Relaxed structures from a DFT study of NH3 adsorbed on Ge(111), with one H on each top Ge atom

They can include metastable forms and reference structures, such as a clean host or a free molecule. Learned potentials proposed many of the starting structures, and made any amorphous part.

A slab (Ge54H21N), relaxed in r2SCAN+rVV10 with the first 27 atoms held:
76
Lattice="11.9997 0 0 -5.9999 10.3921 0 0 0 27" pbc="T T F"
H 0 0 5
H 4 0 5
H 8 0 5
H -2 3.464 5
H 2 3.464 5
H 6 3.464 5
H -4 6.928 5
H 0 6.928 5
H 4 6.928 5
Ge 0 0 6.541
Ge 4 0 6.541
Ge 8 0 6.541
Ge -2 3.464 6.541
Ge 2 3.464 6.541
Ge 6 3.464 6.541
Ge -4 6.928 6.541
Ge 0 6.928 6.541
Ge 4 6.928 6.541
Ge 0 2.309 7.358
Ge 4 2.309 7.358
Ge 8 2.309 7.358
Ge -2 5.773 7.358
Ge 2 5.773 7.358
Ge 6 5.773 7.358
Ge -4 9.237 7.358
Ge 0 9.237 7.358
Ge 4 9.237 7.358
Ge -0.001 2.304 9.796
Ge 4.006 2.304 9.796
Ge 8.002 2.308 9.802
Ge -2.003 5.77 9.796
Ge 2.002 5.772 9.78
Ge 6.007 5.77 9.796
Ge -3.998 9.236 9.794
Ge 0.001 9.241 9.796
Ge 4.004 9.24 9.796
Ge 2.004 1.152 10.611
Ge 6.007 1.154 10.633
Ge 10.001 1.154 10.634
Ge 0.007 4.618 10.589
Ge 4.001 4.618 10.589
Ge 8.004 4.613 10.634
Ge -1.996 8.08 10.61
Ge 2.004 8.077 10.589
Ge 6.004 8.08 10.611
Ge 0.006 4.616 13.017
Ge 4.003 4.616 13.017
Ge 2.005 8.078 13.017
Ge 2.006 1.154 13.051
Ge 6.01 1.154 13.085
Ge 10.002 1.153 13.086
Ge 8.005 4.609 13.086
Ge -1.992 8.078 13.05
Ge 6.003 8.077 13.051
Ge -1.973 3.471 13.847
Ge 2.006 3.47 13.811
Ge 5.985 3.472 13.846
Ge -3.993 6.928 13.837
Ge 0.016 6.918 13.811
Ge 3.998 6.919 13.812
Ge -5.989 10.385 13.837
Ge -1.996 10.385 13.837
Ge 2.007 10.364 13.847
H -1.843 3.541 15.379
H 2.009 3.482 15.355
H 5.861 3.542 15.378
H -3.99 6.942 15.381
H 0.029 6.91 15.355
H 3.988 6.91 15.355
H 2.01 10.217 15.378
H -5.973 10.376 15.382
H -2.008 10.376 15.381
N 8.009 2.307 16.405
H 7.195 1.839 16.788
H 8.822 1.84 16.791
H 8.008 3.249 16.782

A slab (Ge54H21N), relaxed in r2SCAN+rVV10 with the first 27 atoms held:
76
Lattice="11.9997 0 0 -5.9999 10.3921 0 0 0 27" pbc="T T F"
H 0 0 5
H 4 0 5
H 8 0 5
H -2 3.464 5
H 2 3.464 5
H 6 3.464 5
H -4 6.928 5
H 0 6.928 5
H 4 6.928 5
Ge 0 0 6.541
Ge 4 0 6.541
Ge 8 0 6.541
Ge -2 3.464 6.541
Ge 2 3.464 6.541
Ge 6 3.464 6.541
Ge -4 6.928 6.541
Ge 0 6.928 6.541
Ge 4 6.928 6.541
Ge 0 2.309 7.358
Ge 4 2.309 7.358
Ge 8 2.309 7.358
Ge -2 5.773 7.358
Ge 2 5.773 7.358
Ge 6 5.773 7.358
Ge -4 9.237 7.358
Ge 0 9.237 7.358
Ge 4 9.237 7.358
Ge 0.002 2.308 9.794
Ge 4.001 2.312 9.795
Ge 8.004 2.313 9.796
Ge -2.001 5.768 9.795
Ge 2.006 5.768 9.796
Ge 6.002 5.772 9.802
Ge -4.002 9.235 9.795
Ge 0.003 9.236 9.78
Ge 4.008 9.235 9.796
Ge 6.004 1.149 10.589
Ge 2.004 1.152 10.61
Ge 10.004 1.152 10.611
Ge 0.004 4.616 10.611
Ge 4.007 4.618 10.633
Ge 8.001 4.618 10.634
Ge -1.993 8.082 10.589
Ge 2.001 8.082 10.589
Ge 6.004 8.077 10.634
Ge 6.005 1.15 13.017
Ge -1.993 8.08 13.017
Ge 2.004 8.081 13.017
Ge 2.008 1.15 13.05
Ge 10.003 1.15 13.051
Ge 0.006 4.618 13.051
Ge 4.01 4.618 13.085
Ge 8.002 4.617 13.086
Ge 6.005 8.074 13.085
Ge 0.007 0 13.837
Ge 6.007 3.437 13.846
Ge -1.989 3.457 13.838
Ge 2.003 3.458 13.837
Ge -3.972 6.935 13.846
Ge 0.006 6.934 13.811
Ge 3.986 6.936 13.845
Ge -1.984 10.383 13.811
Ge 1.998 10.383 13.811
H 0.01 0.014 15.382
H 6.01 3.293 15.378
H -1.973 3.448 15.382
H 1.992 3.448 15.381
H 0.009 6.946 15.355
H -3.846 7.005 15.378
H 3.865 7.005 15.377
H -1.971 10.375 15.355
H 1.989 10.375 15.355
N 6.011 5.769 16.424
H 5.197 5.3 16.805
H 6.825 5.3 16.806
H 6.011 6.71 16.802

A slab (Ge54H21N), relaxed in r2SCAN+rVV10 with the first 27 atoms held:
76
Lattice="11.9997 0 0 -5.9999 10.3921 0 0 0 27" pbc="T T F"
H 0 0 5
H 4 0 5
H 8 0 5
H -2 3.464 5
H 2 3.464 5
H 6 3.464 5
H -4 6.928 5
H 0 6.928 5
H 4 6.928 5
Ge 0 0 6.541
Ge 4 0 6.541
Ge 8 0 6.541
Ge -2 3.464 6.541
Ge 2 3.464 6.541
Ge 6 3.464 6.541
Ge -4 6.928 6.541
Ge 0 6.928 6.541
Ge 4 6.928 6.541
Ge 0 2.309 7.358
Ge 4 2.309 7.358
Ge 8 2.309 7.358
Ge -2 5.773 7.358
Ge 2 5.773 7.358
Ge 6 5.773 7.358
Ge -4 9.237 7.358
Ge 0 9.237 7.358
Ge 4 9.237 7.358
Ge -0.003 2.307 9.795
Ge 4.003 2.308 9.78
Ge 8.007 2.307 9.796
Ge -1.998 5.772 9.794
Ge 2.001 5.777 9.795
Ge 6.004 5.777 9.796
Ge -4.001 9.232 9.796
Ge 0.006 9.232 9.796
Ge 4.002 9.236 9.802
Ge 10.004 1.149 10.634
Ge 2.007 1.154 10.588
Ge 6.001 1.154 10.589
Ge 0.004 4.616 10.61
Ge 4.004 4.613 10.589
Ge 8.004 4.616 10.611
Ge -1.996 8.08 10.611
Ge 2.007 8.082 10.634
Ge 6.001 8.082 10.634
Ge 2.007 1.152 13.016
Ge 6.004 1.152 13.017
Ge 4.005 4.614 13.017
Ge 10.005 1.146 13.086
Ge 0.008 4.614 13.05
Ge 8.003 4.614 13.051
Ge -1.994 8.082 13.051
Ge 2.01 8.082 13.085
Ge 6.002 8.082 13.086
Ge 0.028 0.007 13.846
Ge 4.006 0.006 13.811
Ge 7.985 0.008 13.845
Ge -1.993 3.464 13.837
Ge 2.016 3.455 13.811
Ge 5.998 3.455 13.811
Ge -3.988 6.921 13.838
Ge 0.003 6.922 13.837
Ge 4.007 6.901 13.846
H 4.009 0.019 15.355
H 0.156 0.078 15.378
H 7.863 0.079 15.378
H 2.029 3.447 15.354
H 5.988 3.447 15.355
H -1.99 3.479 15.382
H 4.01 6.754 15.378
H -3.972 6.912 15.382
H -0.008 6.912 15.382
N 4.012 9.233 16.411
H 3.197 8.763 16.792
H 4.826 8.763 16.793
H 4.011 10.174 16.791
